Relaxed structures from a DFT study of the aqueous cleavage of the Si-O bond of Si(CH3)3-OSi(OH)3 (a cluster model of a silylated oxide or low-k film) by H3PO4; 3 further explicit waters

They can include metastable forms and fragments. Learned potentials proposed many of the starting structures.

The reactants' complex (3 C, 21 H, 11 O, 1 P and 2 Si atoms, singlet), relaxed in B3LYP-D4 in a continuum of water:
38
pbc="F F F"
C 1.997 -2.01 -0.992
Si 2.115 -0.376 -0.11
C 1.864 1.042 -1.289
C 3.72 -0.208 0.819
O 0.865 -0.364 1.029
Si 0.224 0.654 2.136
O -1.256 0.109 2.554
O 0.184 2.192 1.59
O 1.212 0.588 3.439
O -2.536 -2.312 -0.24
P -2.785 -0.845 -0.688
O -4.165 -0.88 -1.468
O -1.645 -0.521 -1.707
O -2.92 0.147 0.418
O -0.495 -2.785 1.189
O -1.998 2.682 0.041
O -1.595 1.911 -2.537
H 2.791 -2.081 -1.754
H 2.119 -2.856 -0.296
H 1.025 -2.118 -1.501
H 2.639 1.019 -2.073
H 0.88 0.972 -1.777
H 1.927 2.013 -0.772
H 3.842 -1.022 1.552
H 3.763 0.751 1.362
H 4.575 -0.242 0.123
H -1.929 0.073 1.829
H -0.584 2.459 1.025
H 1.044 1.189 4.18
H -1.692 -2.507 0.33
H -4.187 -1.448 -2.259
H -1.602 0.443 -2.06
H 0.048 -1.963 1.153
H 0.059 -3.475 0.794
H -2.607 3.388 0.31
H -2.474 1.83 0.203
H -1.696 2.38 -1.672
H -0.726 2.174 -2.878

The products' complex (3 C, 21 H, 11 O, 1 P and 2 Si atoms, singlet), relaxed in B3LYP-D4 in a continuum of water:
38
pbc="F F F"
C -0.114 -1.919 -1.869
Si -0.477 -1.802 -0.053
C 0.671 -2.844 0.968
C -2.265 -2.119 0.334
O 0.354 3.423 -0.859
Si 0.669 2.343 -2.028
O -0.786 1.746 -2.539
O 1.437 3.171 -3.205
O 1.634 1.117 -1.534
O -0.367 0.024 2.869
P -0.539 0.795 1.524
O -2.077 1.015 1.447
O 0.274 2.046 1.433
O -0.126 -0.165 0.345
O 2.971 1.458 1.671
O 2.094 -0.492 3.364
O -2.978 1.511 -0.882
H -0.766 -1.246 -2.447
H -0.294 -2.95 -2.215
H 0.934 -1.663 -2.087
H 0.564 -3.906 0.693
H 1.72 -2.55 0.8
H 0.45 -2.744 2.043
H -2.921 -1.442 -0.236
H -2.478 -1.991 1.406
H -2.519 -3.156 0.057
H -0.789 0.975 -3.128
H 1.554 2.766 -4.078
H 1.245 0.542 -0.847
H 0.61 -0.205 3.109
H -2.453 1.226 0.507
H 0.287 3.031 0.051
H 2.045 1.761 1.517
H 3.272 1.144 0.804
H 2.538 0.145 2.744
H 2.3 -1.374 3.017
H -3.467 0.734 -1.199
H -2.208 1.598 -1.495
